Relaxed point defects in PSeSClZn4 (I-4)

Each is one defect in a periodic cell, named by the atoms that it adds and removes. Nearby atoms may have rearranged, and its site needn't be the most stable one. Unless it was free, the lattice is the bulk crystal's, which may come from another functional.

Cl in place of one P atom (Cl7P5S6Se6Zn24, charge +1, atomic moments summing to 0.5 μB), relaxed in r2SCAN:
48
Lattice="2.8097 -8.4291 -5.4507 2.8097 8.4291 -5.4507 8.4291 -2.8097 5.4507" pbc="T T T"
Cl 5.615 0 -10.883
S 5.647 -2.787 -8.181
Cl 8.413 -0.038 -8.189
S 5.594 2.8 -8.166
Zn 4.293 -3.987 -6.699
Zn 6.951 -1.576 -6.675
Zn 4.276 1.598 -6.666
Se 5.617 -5.639 -5.491
P 2.814 -2.799 -5.458
P 8.423 2.803 -5.459
P 8.404 -2.809 -5.445
Se 5.61 0.006 -5.418
Se 11.262 -0.014 -5.412
Se 5.592 5.612 -5.414
Zn 7.19 -4.257 -4.178
Zn 4.014 -1.347 -4.184
Zn 9.608 -1.349 -4.206
Zn 7.214 1.367 -4.183
Zn 4.01 4.224 -4.166
Zn 4.253 -6.878 -3.955
Zn 12.626 -4.352 -3.976
S 8.429 -5.625 -2.745
Cl 5.582 -2.827 -2.736
Cl 11.281 -2.799 -2.744
S 2.787 0.025 -2.724
S 8.426 0.003 -2.742
Cl 5.614 2.825 -2.728
S 8.43 5.6 -2.73
Zn 9.695 -9.83 -1.468
Zn 1.539 -1.412 -1.454
Zn 4.16 -4.4 -1.261
Zn 9.759 -4.438 -1.26
Zn 7.081 -1.221 -1.294
Zn 4.194 1.206 -1.287
Zn 9.769 1.181 -1.267
Zn 7.028 4.427 -1.277
Zn 7.125 -6.803 -1.228
Se 8.426 -2.817 -0.026
P 5.634 -0.01 -0.026
P 11.224 -0.001 0.001
Se 8.437 2.838 -0.047
Zn 10.073 -7.078 1.25
Zn 6.823 -4.151 1.222
Zn 4.428 -1.459 1.235
Zn 10.012 -1.467 1.231
Zn 6.811 1.494 1.202
Cl 8.418 -5.577 2.747
Cl 8.421 -0.039 2.736

Cl in place of one Zn atom (Cl7P6S6Se6Zn23, charge +1), relaxed in r2SCAN:
48
Lattice="2.8097 -8.4291 -5.4507 2.8097 8.4291 -5.4507 8.4291 -2.8097 5.4507" pbc="T T T"
S 5.642 -2.624 -8.227
Cl 8.613 -0.145 -8.036
S 5.5 2.915 -8.012
Zn 4.334 -3.828 -6.725
Zn 7.027 -1.475 -6.729
Zn 4.265 1.693 -6.581
Se 5.892 -5.334 -5.628
P 8.383 -2.865 -5.503
P 2.807 -2.822 -5.4
Se 11.241 -0.062 -5.42
Se 5.608 0.009 -5.419
Se 5.627 5.644 -5.413
Cl 3.829 -7.144 -4.8
Zn 12.743 -4.183 -4.17
Zn 9.636 -1.43 -4.151
Zn 4.02 -1.339 -4.168
Zn 7.249 1.34 -4.188
Zn 3.948 4.363 -4.226
Zn 7.235 -4.169 -3.97
Cl 5.677 2.795 -2.775
S 8.352 5.572 -2.793
S 8.446 -5.611 -2.668
Cl 5.675 -2.795 -2.689
Cl 11.235 -2.818 -2.745
S 2.816 0.015 -2.687
S 8.434 -0.038 -2.73
Cl 11.219 2.805 -2.734
Zn 9.667 -9.951 -1.466
Zn 1.492 -1.383 -1.386
Zn 7.068 -6.91 -1.264
Zn 4.241 1.242 -1.297
Zn 9.767 1.178 -1.267
Zn 7.024 4.342 -1.339
Zn 4.132 -4.456 -1.175
Zn 9.77 -4.423 -1.179
Zn 7.09 -1.199 -1.225
P 5.65 -5.655 -0.01
Se 8.429 -2.807 0.037
P 5.636 0.027 0.015
Se 8.441 2.833 -0.027
P 11.163 0.018 0.096
Zn 6.817 -4.171 1.235
Zn 10.051 -7.142 1.291
Zn 9.982 -1.458 1.338
Zn 4.378 -1.373 1.292
Zn 6.814 1.514 1.264
Cl 8.393 0.026 2.772
P 8.292 -2.92 5.123

Cl in place of one Zn atom (Cl7P6S6Se6Zn23, charge -1), relaxed in r2SCAN:
48
Lattice="2.8097 -8.4291 -5.4507 2.8097 8.4291 -5.4507 8.4291 -2.8097 5.4507" pbc="T T T"
S 5.632 -2.664 -8.205
Cl 8.874 -0.175 -7.847
Zn 7.026 -1.483 -6.714
Zn 4.466 -3.799 -6.58
Zn 4.367 1.864 -6.636
P 2.824 -2.695 -5.468
Se 5.624 0.1 -5.457
Se 5.571 -5.524 -5.413
P 8.437 -2.758 -5.446
Cl 3.888 -8.073 -4.3
Zn 7.28 -4.322 -4.304
Zn 12.612 -4.391 -4.217
Zn 9.696 -1.325 -4.212
Zn 4.025 -1.246 -4.184
Zn 7.25 1.421 -4.21
Zn 3.993 4.332 -4.18
Cl 11.239 -2.831 -2.786
S 8.429 0.015 -2.762
Cl 11.189 2.755 -2.816
Cl 5.631 2.905 -2.77
S 8.457 -5.595 -2.73
S 2.845 -5.493 -2.668
Cl 5.588 -2.684 -2.729
S 2.74 0.033 -2.707
Zn 1.391 -1.392 -1.446
Zn 9.783 -9.89 -1.303
Zn 9.813 -4.333 -1.324
Zn 7.013 -1.175 -1.329
Zn 9.756 1.193 -1.273
Zn 7.015 4.449 -1.321
Zn 7.163 -6.797 -1.208
Zn 4.158 -4.336 -1.247
Zn 3.993 1.252 -1.126
P 10.988 5.316 -0.259
Se 8.413 -2.761 -0.058
Se 8.279 2.726 -0.074
P 5.648 -5.569 -0.033
Se 2.788 -2.747 0.037
P 5.55 -0.005 -0.044
Se 8.541 -8.371 0.091
P 11.186 0.044 0.06
Zn 6.837 -4.115 1.214
Zn 10.208 -7.045 1.285
Zn 4.41 -1.425 1.316
Zn 9.965 -1.436 1.277
Zn 6.741 1.392 1.273
S 5.667 -2.812 2.728
Cl 8.333 -0.016 2.696

S in place of one Cl atom (Cl5P6S7Se6Zn24, charge -1), relaxed in r2SCAN:
48
Lattice="2.8097 -8.4291 -5.4507 2.8097 8.4291 -5.4507 8.4291 -2.8097 5.4507" pbc="T T T"
S 5.634 -2.839 -8.185
S 5.614 2.805 -8.18
Zn 4.308 -4.013 -6.677
Zn 6.956 -1.634 -6.692
Zn 4.248 1.59 -6.699
P 8.455 -2.816 -5.456
Se 5.635 0.005 -5.454
Se 11.238 -0.01 -5.453
Se 5.604 5.602 -5.45
Se 5.637 -5.648 -5.446
P 2.819 2.841 -5.448
P 8.421 2.785 -5.45
Zn 4.015 -6.974 -4.207
Zn 7.227 -4.269 -4.212
Zn 12.866 -4.322 -4.215
Zn 4.011 -1.331 -4.216
Zn 9.604 -1.324 -4.193
Zn 7.072 1.53 -4.063
Zn 4.155 4.109 -4.057
Cl 5.615 -8.423 -2.731
S 8.424 -5.627 -2.725
Cl 5.616 -2.804 -2.723
Cl 11.238 -2.825 -2.717
S 2.841 0.021 -2.721
S 8.413 0.042 -2.74
S 5.617 2.818 -2.724
S 8.405 5.601 -2.722
Zn 4.338 1.344 -1.398
Zn 6.91 4.279 -1.392
Zn 9.763 -10.06 -1.264
Zn 7.064 -6.839 -1.262
Zn 9.781 -4.416 -1.265
Zn 7.089 -1.175 -1.257
Zn 4.165 -4.412 -1.247
Zn 1.5 -1.182 -1.246
Zn 9.764 1.214 -1.241
P 11.239 -5.624 -0.003
Se 8.432 -2.81 -0.005
P 5.596 0.002 -0.011
Se 8.407 2.816 -0.001
P 11.234 5.607 -0.004
Zn 6.801 -4.15 1.236
Zn 4.417 -1.485 1.229
Zn 10.068 -1.467 1.237
Zn 6.826 1.439 1.248
Zn 10.025 -7.079 1.256
Cl 8.454 -5.608 2.719
Cl 8.425 -0.002 2.74

S in place of one Zn atom (Cl6P6S7Se6Zn23, charge +2), loosely relaxed in r2SCAN:
48
Lattice="2.8097 -8.4291 -5.4507 2.8097 8.4291 -5.4507 8.4291 -2.8097 5.4507" pbc="T T T"
S 5.657 -2.803 -8.197
Cl 8.688 -0.339 -7.961
Zn 4.154 -3.948 -6.828
Zn 7.013 -1.654 -6.679
Zn 4.257 1.434 -6.73
P 2.899 2.828 -5.546
P 8.409 2.792 -5.484
P 2.816 -8.227 -5.433
Se 5.475 -5.601 -5.447
P 8.365 -2.959 -5.407
Se 11.174 -0.059 -5.393
Se 5.651 -0.047 -5.446
S 3.964 -6.971 -4.182
Zn 4.022 -1.363 -4.199
Zn 9.525 -1.421 -4.175
Zn 7.203 1.367 -4.193
Zn 4.055 4.266 -4.216
Zn 12.848 -4.182 -4.078
Zn 7.159 -4.304 -4.025
S 2.725 -5.665 -2.852
S 2.824 0.061 -2.763
S 8.393 -5.683 -2.672
Cl 11.291 -2.853 -2.721
Cl 5.585 -2.831 -2.73
S 8.436 0.034 -2.732
Cl 5.581 2.812 -2.704
Zn 9.742 -9.881 -1.378
Zn 6.997 -6.948 -1.269
Zn 4.204 -4.374 -1.288
Zn 4.231 1.183 -1.324
Zn 9.822 1.234 -1.292
Zn 9.702 -4.437 -1.222
Zn 1.573 -1.126 -1.245
Zn 7.107 -1.125 -1.233
Zn 7.12 4.42 -1.227
P 11.209 -5.607 0.004
Se 2.828 -2.787 -0.023
Se 8.415 -2.783 -0.021
P 5.63 0.038 0.03
Se 8.538 2.86 0.02
Zn 10.083 -1.458 1.133
Zn 9.905 -7.027 1.177
Zn 6.834 -4.182 1.222
Zn 6.832 1.556 1.223
Zn 4.462 -1.458 1.301
S 5.676 -2.849 2.733
Cl 8.436 -0.009 2.717
Cl 8.467 -5.485 2.777

S in place of one Zn atom (Cl6P6S7Se6Zn23, charge +1, atomic moments summing to 0.7 μB), loosely relaxed in r2SCAN:
48
Lattice="2.8097 -8.4291 -5.4507 2.8097 8.4291 -5.4507 8.4291 -2.8097 5.4507" pbc="T T T"
S 5.658 -2.753 -8.193
S 5.393 2.823 -8.119
Cl 8.675 -0.279 -7.999
Zn 4.225 -3.968 -6.802
Zn 7.031 -1.61 -6.691
Zn 4.19 1.474 -6.626
Se 5.646 -5.607 -5.631
P 8.405 2.784 -5.496
P 8.398 -2.899 -5.413
Se 5.634 -0.047 -5.421
Se 11.205 -0.028 -5.415
P 2.807 2.825 -5.432
S 3.916 -6.86 -4.286
Zn 4.02 -1.398 -4.191
Zn 9.574 -1.375 -4.196
Zn 7.216 1.357 -4.193
Zn 4.028 4.279 -4.19
Zn 7.175 -4.317 -4.122
Zn 12.865 -4.157 -4.101
S 8.399 -5.682 -2.713
Cl 5.578 -2.881 -2.747
Cl 11.276 -2.835 -2.702
S 2.813 0 -2.744
S 8.45 0.026 -2.722
Cl 5.647 2.81 -2.742
Zn 9.738 -9.906 -1.379
Zn 4.269 1.169 -1.372
Zn 7.009 -6.928 -1.288
Zn 4.132 -4.429 -1.285
Zn 9.823 1.244 -1.275
Zn 9.734 -4.477 -1.243
Zn 7.127 -1.179 -1.243
Zn 1.552 -1.129 -1.183
Zn 7.119 4.439 -1.238
P 11.234 -11.035 -0.001
P 11.226 -5.651 0.002
Se 2.822 -2.794 0.014
Se 8.435 -2.827 -0.019
P 5.646 0.002 -0.007
Se 8.527 2.876 0.023
Zn 9.943 -7.047 1.248
Zn 6.83 -4.201 1.212
Zn 10.025 -1.476 1.233
Zn 6.838 1.518 1.201
Zn 4.452 -1.441 1.301
S 5.669 -2.85 2.71
Cl 8.412 0.001 2.708
Cl 8.432 -5.501 2.787

Se in place of one Cl atom (Cl5P6S6Se7Zn24, charge -1), relaxed in r2SCAN:
48
Lattice="2.8097 -8.4291 -5.4507 2.8097 8.4291 -5.4507 8.4291 -2.8097 5.4507" pbc="T T T"
P 5.621 -0.003 -10.89
S 5.622 -2.828 -8.181
S 5.61 2.816 -8.166
Zn 4.305 -4.018 -6.675
Zn 6.962 -1.634 -6.702
Zn 4.245 1.599 -6.694
P 2.811 -2.815 -5.451
P 8.461 -2.804 -5.454
Se 5.624 -0.008 -5.477
Se 11.241 -0.009 -5.455
Se 5.598 5.611 -5.461
Se 5.627 -5.645 -5.424
Zn 4.013 -6.966 -4.18
Zn 7.235 -4.264 -4.221
Zn 12.857 -4.296 -4.194
Zn 4.014 -1.335 -4.211
Zn 9.608 -1.319 -4.186
Zn 7.122 1.466 -4.134
Zn 4.107 4.151 -4.099
Cl 5.624 -8.432 -2.728
S 8.442 -5.617 -2.74
Cl 5.615 -2.794 -2.725
Cl 11.23 -2.815 -2.721
S 2.817 0.011 -2.731
S 8.408 0.028 -2.741
Se 5.622 2.802 -2.729
S 8.428 5.599 -2.716
Zn 4.275 1.289 -1.353
Zn 9.777 -10.054 -1.262
Zn 7.091 -6.833 -1.289
Zn 9.784 -4.414 -1.262
Zn 1.482 -1.181 -1.254
Zn 7.068 -1.178 -1.259
Zn 9.751 1.213 -1.262
Zn 6.969 4.307 -1.349
Zn 4.17 -4.409 -1.238
P 5.639 -5.645 -0.021
Se 8.427 -2.808 -0.012
P 5.587 -0.013 0.011
P 11.228 0.033 -0.013
Se 8.428 2.813 0.017
Zn 6.814 -4.159 1.24
Zn 10.054 -1.46 1.234
Zn 6.828 1.439 1.238
Zn 10.026 -7.078 1.258
Zn 4.412 -1.502 1.252
Cl 8.446 -5.61 2.722
Cl 8.432 -0.002 2.747

Se in place of one Zn atom (Cl6P6S6Se7Zn23, charge +2), relaxed in r2SCAN:
48
Lattice="2.8097 -8.4291 -5.4507 2.8097 8.4291 -5.4507 8.4291 -2.8097 5.4507" pbc="T T T"
S 5.646 -2.797 -8.199
S 5.47 2.839 -8.226
Cl 8.727 -0.375 -7.931
Zn 4.15 -3.946 -6.834
Zn 6.992 -1.668 -6.663
Zn 4.232 1.462 -6.691
Se 5.543 -5.566 -5.489
P 2.863 2.838 -5.514
P 8.383 -2.943 -5.408
Se 5.646 -0.039 -5.447
Se 11.206 -0.049 -5.385
Zn 4.029 -1.363 -4.198
Zn 9.544 -1.404 -4.19
Zn 7.213 1.365 -4.201
Zn 4.049 4.266 -4.206
Se 4.033 -6.984 -4.131
Zn 12.824 -4.197 -4.088
Zn 7.193 -4.285 -4.023
S 2.82 0.046 -2.76
S 8.406 -5.686 -2.677
Cl 5.593 -2.831 -2.736
Cl 11.283 -2.84 -2.713
S 8.436 0.029 -2.74
Cl 5.59 2.813 -2.709
Zn 9.732 -9.878 -1.389
Zn 7.036 -6.941 -1.253
Zn 4.184 -4.37 -1.282
Zn 1.54 -1.149 -1.272
Zn 7.101 -1.142 -1.255
Zn 4.241 1.176 -1.342
Zn 9.807 1.23 -1.295
Zn 9.711 -4.435 -1.225
Zn 7.121 4.421 -1.235
P 11.203 -11.096 -0.025
P 5.601 -5.641 -0.05
P 11.217 -5.604 0.003
Se 2.813 -2.783 -0.019
Se 8.416 -2.784 -0.025
P 5.63 0.024 0.016
Se 8.52 2.849 0.012
Zn 9.896 -6.986 1.2
Zn 6.834 -4.186 1.203
Zn 10.068 -1.464 1.157
Zn 6.825 1.539 1.214
Zn 4.471 -1.478 1.283
S 5.681 -2.859 2.723
Cl 8.434 -0.006 2.72
Cl 8.458 -5.495 2.768

Se in place of one Zn atom (Cl6P6S6Se7Zn23, charge +1, atomic moments summing to 0.7 μB), loosely relaxed in r2SCAN:
48
Lattice="2.8097 -8.4291 -5.4507 2.8097 8.4291 -5.4507 8.4291 -2.8097 5.4507" pbc="T T T"
S 5.644 -2.728 -8.207
S 5.348 2.911 -8.039
Cl 8.706 -0.294 -7.944
Zn 4.208 -3.941 -6.836
Zn 7.016 -1.621 -6.681
Zn 4.174 1.491 -6.62
Se 5.664 -5.581 -5.686
P 8.401 -2.895 -5.41
Se 5.634 -0.037 -5.435
Se 11.234 -0.033 -5.402
Se 5.632 5.645 -5.407
Se 4.017 -6.856 -4.289
Zn 4.035 -1.403 -4.217
Zn 9.59 -1.373 -4.202
Zn 7.219 1.353 -4.198
Zn 4.01 4.289 -4.192
Zn 7.177 -4.296 -4.111
Zn 12.855 -4.138 -4.128
S 2.828 -0.02 -2.756
S 8.396 -5.678 -2.72
Cl 5.588 -2.881 -2.738
Cl 11.273 -2.837 -2.703
S 8.444 0.015 -2.727
Cl 5.645 2.812 -2.743
Zn 9.735 -9.912 -1.385
Zn 4.281 1.153 -1.39
Zn 7.046 -6.922 -1.256
Zn 1.544 -1.202 -1.251
Zn 9.79 1.219 -1.252
Zn 9.733 -4.474 -1.244
Zn 4.116 -4.431 -1.238
Zn 7.126 -1.189 -1.242
Zn 7.116 4.44 -1.238
P 11.223 -5.653 -0.003
P 5.608 -5.646 -0.037
Se 8.434 -2.831 -0.014
P 5.648 0.002 -0.004
P 11.214 0.01 0.042
Se 8.512 2.875 0.023
Zn 6.826 -4.194 1.22
Zn 6.836 1.522 1.2
Zn 9.939 -7.022 1.272
Zn 10.015 -1.487 1.251
Zn 4.448 -1.427 1.31
S 5.657 -2.847 2.707
Cl 8.413 0.005 2.712
Cl 8.414 -5.529 2.777
P 8.428 -2.685 5.353

P in place of one Cl atom (Cl5P7S6Se6Zn24, charge -2), relaxed in r2SCAN:
48
Lattice="2.8097 -8.4291 -5.4507 2.8097 8.4291 -5.4507 8.4291 -2.8097 5.4507" pbc="T T T"
P 5.622 -0.004 -10.886
S 5.629 -2.855 -8.184
Cl 8.429 -0.001 -8.175
S 5.605 2.823 -8.165
Zn 4.308 -4.017 -6.668
Zn 6.939 -1.673 -6.675
Zn 4.248 1.595 -6.683
P 8.486 -2.806 -5.453
Se 5.649 0.005 -5.478
P 8.437 2.757 -5.477
Se 5.587 5.606 -5.459
Se 5.619 -5.65 -5.418
P 2.809 -2.808 -5.449
Zn 4.013 -6.963 -4.172
Zn 7.238 -4.264 -4.239
Zn 12.886 -4.33 -4.196
Zn 4.017 -1.301 -4.232
Zn 9.599 -1.304 -4.184
Zn 7.04 1.592 -4.028
Zn 4.191 4.03 -4.018
S 8.453 -5.622 -2.75
Cl 5.611 -2.797 -2.734
Cl 11.231 -2.822 -2.712
S 2.832 0.015 -2.721
S 8.409 0.042 -2.749
P 5.613 2.804 -2.725
S 8.422 5.594 -2.71
Zn 4.386 1.377 -1.432
Zn 6.85 4.229 -1.441
Zn 9.767 -10.062 -1.262
Zn 7.087 -6.831 -1.303
Zn 9.787 -4.406 -1.272
Zn 7.081 -1.154 -1.261
Zn 4.169 -4.403 -1.223
Zn 1.505 -1.17 -1.244
Zn 9.711 1.201 -1.223
Se 8.436 -8.429 -0.004
Se 8.429 -2.804 -0.011
P 5.571 -0.016 -0.001
P 11.236 0.051 -0.015
Se 8.415 2.837 0.025
Zn 6.772 -4.15 1.211
Zn 4.427 -1.527 1.228
Zn 10.098 -1.472 1.222
Zn 6.837 1.424 1.216
Zn 10.017 -7.059 1.273
Cl 8.438 -5.607 2.718
Cl 8.428 -0.014 2.751

P in place of one Cl atom (Cl5P7S6Se6Zn24, charge -1, atomic moments summing to 0.6 μB), loosely relaxed in r2SCAN:
48
Lattice="2.8097 -8.4291 -5.4507 2.8097 8.4291 -5.4507 8.4291 -2.8097 5.4507" pbc="T T T"
P 5.621 -0.007 -10.888
S 5.613 -2.834 -8.165
S 5.599 2.816 -8.161
Zn 4.292 -4.021 -6.663
Zn 6.958 -1.666 -6.661
Zn 4.252 1.569 -6.692
Se 5.655 -0.008 -5.469
P 8.431 2.758 -5.467
Se 5.619 -5.654 -5.428
P 8.481 -2.831 -5.45
P 2.829 2.817 -5.424
Se 5.602 5.579 -5.416
Zn 4.005 -6.964 -4.171
Zn 7.222 -4.263 -4.211
Zn 12.864 -4.315 -4.2
Zn 4.021 -1.314 -4.238
Zn 9.619 -1.33 -4.202
Zn 7.09 1.51 -4.033
Zn 4.128 4.093 -3.99
Cl 5.629 -8.431 -2.739
S 8.438 -5.626 -2.734
Cl 5.621 -2.809 -2.729
Cl 11.246 -2.82 -2.701
S 2.804 -0.019 -2.718
S 8.474 0.028 -2.727
P 5.659 2.758 -2.729
Cl 11.239 2.809 -2.716
Zn 4.28 1.37 -1.466
Zn 6.881 4.293 -1.477
Zn 9.771 -10.051 -1.258
Zn 7.079 -6.852 -1.291
Zn 9.778 -4.406 -1.273
Zn 7.106 -1.142 -1.27
Zn 4.176 -4.414 -1.243
Zn 1.485 -1.207 -1.227
Zn 9.781 1.232 -1.225
Se 8.436 -8.435 -0.001
P 11.227 -5.616 0.003
Se 8.417 -2.797 -0.014
P 5.597 0.041 -0.046
Se 8.416 2.846 -0.022
Zn 6.764 -4.138 1.207
Zn 4.406 -1.453 1.211
Zn 10.052 -1.48 1.244
Zn 6.85 1.462 1.231
Zn 10.02 -7.071 1.269
S 5.615 -2.777 2.707
Cl 8.41 0.003 2.726

P in place of one Zn atom (Cl6P7S6Se6Zn23, charge +3), loosely relaxed in r2SCAN:
48
Lattice="2.8097 -8.4291 -5.4507 2.8097 8.4291 -5.4507 8.4291 -2.8097 5.4507" pbc="T T T"
S 5.662 -2.855 -8.209
Cl 8.548 -0.17 -8.073
Zn 4.084 -3.922 -6.911
Zn 6.996 -1.65 -6.697
Zn 4.228 1.395 -6.74
P 2.898 2.816 -5.579
Se 5.666 -0.039 -5.465
P 2.845 -8.354 -5.406
Se 5.443 -5.697 -5.366
P 8.36 -2.935 -5.428
P 2.804 -2.802 -5.428
P 8.435 2.773 -5.425
Se 11.177 -0.06 -5.343
P 3.846 -6.827 -4.414
Zn 9.479 -1.411 -4.159
Zn 4.038 -1.327 -4.222
Zn 7.17 1.374 -4.162
Zn 4.08 4.198 -4.221
Zn 12.779 -4.251 -4.061
Zn 7.217 -4.214 -3.958
S 2.929 -5.799 -2.93
S 2.818 0.049 -2.784
S 8.393 -5.682 -2.656
Cl 11.277 -2.878 -2.728
Cl 5.612 -2.801 -2.721
S 8.41 0.035 -2.718
Cl 5.575 2.787 -2.687
S 8.51 5.594 -2.664
Zn 9.729 -9.819 -1.356
Zn 4.281 1.11 -1.383
Zn 6.997 -6.94 -1.268
Zn 1.607 -1.183 -1.286
Zn 9.812 1.223 -1.295
Zn 9.704 -4.429 -1.214
Zn 4.373 -4.248 -1.219
Zn 7.111 -1.108 -1.203
Zn 7.117 4.413 -1.208
Se 2.849 -2.8 0.006
Se 8.415 -2.786 -0.007
Se 8.514 2.831 0.005
P 5.617 0.026 0.069
Zn 10.102 -1.463 1.102
Zn 9.831 -6.937 1.192
Zn 6.841 -4.163 1.25
Zn 6.815 1.564 1.226
Zn 4.443 -1.444 1.352
Cl 8.412 0.007 2.741
Cl 8.515 -5.521 2.774

P in place of one Zn atom (Cl6P7S6Se6Zn23, charge +1), relaxed in r2SCAN:
48
Lattice="2.8097 -8.4291 -5.4507 2.8097 8.4291 -5.4507 8.4291 -2.8097 5.4507" pbc="T T T"
S 5.646 -2.803 -8.202
Cl 8.783 -0.444 -7.876
Zn 4.149 -3.952 -6.829
Zn 4.274 1.511 -6.763
Zn 7.001 -1.697 -6.656
Se 5.649 -0.024 -5.48
P 2.876 2.822 -5.535
P 2.847 -8.203 -5.401
Se 5.402 -5.632 -5.441
P 8.374 -2.96 -5.37
Se 11.201 -0.041 -5.372
Zn 9.542 -1.409 -4.179
Zn 4.01 -1.331 -4.224
Zn 7.205 1.373 -4.209
Zn 4.047 4.265 -4.218
Zn 7.129 -4.355 -4.089
Zn 12.889 -4.165 -4.137
P 4.073 -6.991 -4.033
S 2.773 -5.616 -2.903
S 2.799 0.043 -2.757
S 8.385 -5.692 -2.693
Cl 5.575 -2.81 -2.749
Cl 11.272 -2.818 -2.738
S 8.426 0.04 -2.736
Cl 5.574 2.814 -2.692
S 8.513 5.552 -2.708
Zn 9.752 -9.923 -1.316
Zn 7.029 -6.953 -1.255
Zn 4.181 -4.384 -1.313
Zn 9.701 -4.396 -1.281
Zn 7.071 -1.134 -1.267
Zn 4.151 1.189 -1.275
Zn 9.814 1.239 -1.288
Zn 1.536 -1.108 -1.185
Zn 7.112 4.418 -1.215
P 5.6 -5.637 -0.056
P 11.2 -5.56 -0.042
Se 2.835 -2.797 -0.019
Se 8.4 -2.772 -0.033
P 5.606 0.029 0.015
Se 8.526 2.854 0.028
Zn 9.935 -6.992 1.156
Zn 6.848 -4.206 1.215
Zn 10.068 -1.449 1.153
Zn 6.834 1.525 1.215
Zn 4.489 -1.493 1.304
Cl 8.415 0.018 2.7
Cl 8.464 -5.501 2.768

P in place of one Zn atom (Cl6P7S6Se6Zn23, charge +2, atomic moments summing to 0.6 μB), loosely relaxed in r2SCAN:
48
Lattice="2.8097 -8.4291 -5.4507 2.8097 8.4291 -5.4507 8.4291 -2.8097 5.4507" pbc="T T T"
S 5.656 -2.832 -8.195
Cl 8.654 -0.301 -7.977
Zn 4.1 -3.94 -6.879
Zn 6.994 -1.686 -6.653
Zn 4.273 1.469 -6.747
P 2.888 2.826 -5.561
Se 5.653 -0.033 -5.472
P 8.418 2.781 -5.466
P 2.842 -8.266 -5.414
Se 5.42 -5.644 -5.414
P 8.373 -2.954 -5.384
Se 11.191 -0.061 -5.345
P 3.982 -6.906 -4.234
Zn 4.016 -1.331 -4.234
Zn 7.168 1.38 -4.182
Zn 4.06 4.245 -4.225
Zn 12.854 -4.191 -4.079
Zn 9.512 -1.414 -4.144
Zn 7.162 -4.298 -4.02
S 2.863 -5.693 -2.926
S 2.808 0.052 -2.775
S 8.387 -5.702 -2.679
Cl 5.587 -2.811 -2.735
Cl 11.28 -2.843 -2.719
S 8.408 0.046 -2.724
Cl 5.569 2.805 -2.697
S 8.508 5.569 -2.69
Zn 9.729 -9.865 -1.34
Zn 4.271 -4.337 -1.292
Zn 4.228 1.168 -1.346
Zn 9.806 1.234 -1.292
Zn 7.026 -6.95 -1.247
Zn 9.678 -4.424 -1.241
Zn 1.58 -1.143 -1.232
Zn 7.102 -1.119 -1.22
Zn 7.115 4.414 -1.21
P 11.207 -5.588 -0.015
Se 2.845 -2.804 -0.018
Se 8.403 -2.782 -0.02
P 5.607 0.031 0.033
Se 8.534 2.855 0.023
Zn 10.092 -1.463 1.11
Zn 9.9 -6.98 1.184
Zn 6.846 -4.196 1.24
Zn 6.836 1.536 1.212
Zn 4.461 -1.467 1.32
Cl 8.402 0.012 2.722
Cl 8.497 -5.528 2.769

Zn in place of one Cl atom (Cl5P6S6Se6Zn25, charge +3), relaxed in r2SCAN:
48
Lattice="2.8097 -8.4291 -5.4507 2.8097 8.4291 -5.4507 8.4291 -2.8097 5.4507" pbc="T T T"
S 5.613 -2.721 -8.159
Zn 7.253 -1.694 -6.939
Zn 4.202 1.611 -6.904
Zn 4.279 -3.975 -6.702
P 2.839 -8.367 -5.463
Se 5.624 -5.547 -5.412
P 2.828 -2.79 -5.433
P 8.46 -2.789 -5.391
Se 5.66 -0.018 -5.382
P 2.798 2.809 -5.412
Zn 3.844 4.561 -4.372
Zn 7.533 1.138 -4.315
Zn 4.026 -6.918 -4.193
Zn 7.269 -4.276 -4.164
Zn 12.86 -4.149 -4.165
Zn 9.743 -1.345 -4.182
Zn 4.025 1.27 -4.248
Zn 4.139 -1.585 -4.061
Cl 5.636 -8.424 -2.717
S 2.818 -5.598 -2.719
S 8.468 -5.574 -2.694
Cl 11.296 -2.764 -2.701
S 8.527 -0.065 -2.659
S 2.8 0.044 -2.728
Cl 11.246 2.779 -2.665
Cl 5.641 -2.809 -2.647
Zn 9.835 -9.96 -1.28
Zn 7.053 -1.228 -1.253
Zn 9.778 1.336 -1.34
Zn 7.136 -6.77 -1.229
Zn 4.142 -4.465 -1.212
Zn 9.788 -4.395 -1.199
Zn 1.356 -1.32 -1.193
Zn 3.935 1.046 -0.957
Zn 7.349 4.632 -1.013
Se 8.459 -8.405 -0.009
P 5.648 -5.597 0.031
Se 2.861 -2.787 0.009
Se 8.4 -2.816 0.015
P 5.657 0.024 0.02
Se 8.498 2.816 0.066
Zn 10.065 -7.091 1.226
Zn 6.821 -4.141 1.306
Zn 4.441 -1.4 1.323
Zn 9.73 -1.328 1.312
Zn 6.804 1.529 1.265
S 5.665 -2.757 2.749
Cl 8.456 0.064 2.753

Zn in place of one Cl atom (Cl5P6S6Se6Zn25, charge -1), relaxed in r2SCAN:
48
Lattice="2.8097 -8.4291 -5.4507 2.8097 8.4291 -5.4507 8.4291 -2.8097 5.4507" pbc="T T T"
P 5.626 -0.025 -10.864
S 5.567 -2.834 -8.053
S 5.543 2.825 -8.106
Zn 4.168 -3.951 -6.583
Zn 6.956 -1.656 -6.589
Zn 4.377 1.596 -6.505
P 8.567 -2.963 -5.64
P 2.812 2.772 -5.37
Se 5.453 -5.594 -5.316
Se 5.759 0.04 -5.27
Se 5.561 5.508 -5.255
Zn 7.284 -4.328 -4.326
Zn 9.707 -1.473 -4.309
Zn 4.022 -1.298 -4.192
Zn 3.943 -7.01 -4.062
Zn 12.886 -4.302 -4.135
Zn 7.52 1.684 -3.889
Zn 3.683 3.574 -3.414
S 8.464 -5.636 -2.803
Cl 5.641 -2.759 -2.799
S 8.6 -0.054 -2.8
Cl 5.62 -8.382 -2.732
Cl 11.248 -2.864 -2.713
S 2.638 -0.091 -2.718
Cl 11.205 2.757 -2.697
Zn 5.771 2.674 -2.51
Zn 3.861 1.525 -1.557
Zn 7.328 4.333 -1.556
Zn 7.105 -6.879 -1.357
Zn 7.004 -1.088 -1.447
Zn 9.91 -9.991 -1.31
Zn 9.773 -4.376 -1.329
Zn 9.869 1.173 -1.252
Zn 4.073 -4.395 -1.165
Zn 1.487 -1.332 -1.112
P 5.496 0.221 -0.322
Se 8.363 -2.728 -0.187
P 5.699 -5.599 -0.123
Se 8.466 -8.448 -0.047
Se 8.541 2.806 -0.01
P 11.128 -5.553 0.072
Zn 4.421 -1.369 0.97
Zn 6.776 -4.017 1.069
Zn 6.777 1.513 1.058
Zn 9.973 -1.564 1.179
Zn 9.944 -7.043 1.334
S 5.732 -2.613 2.571
Cl 8.401 0.019 2.684
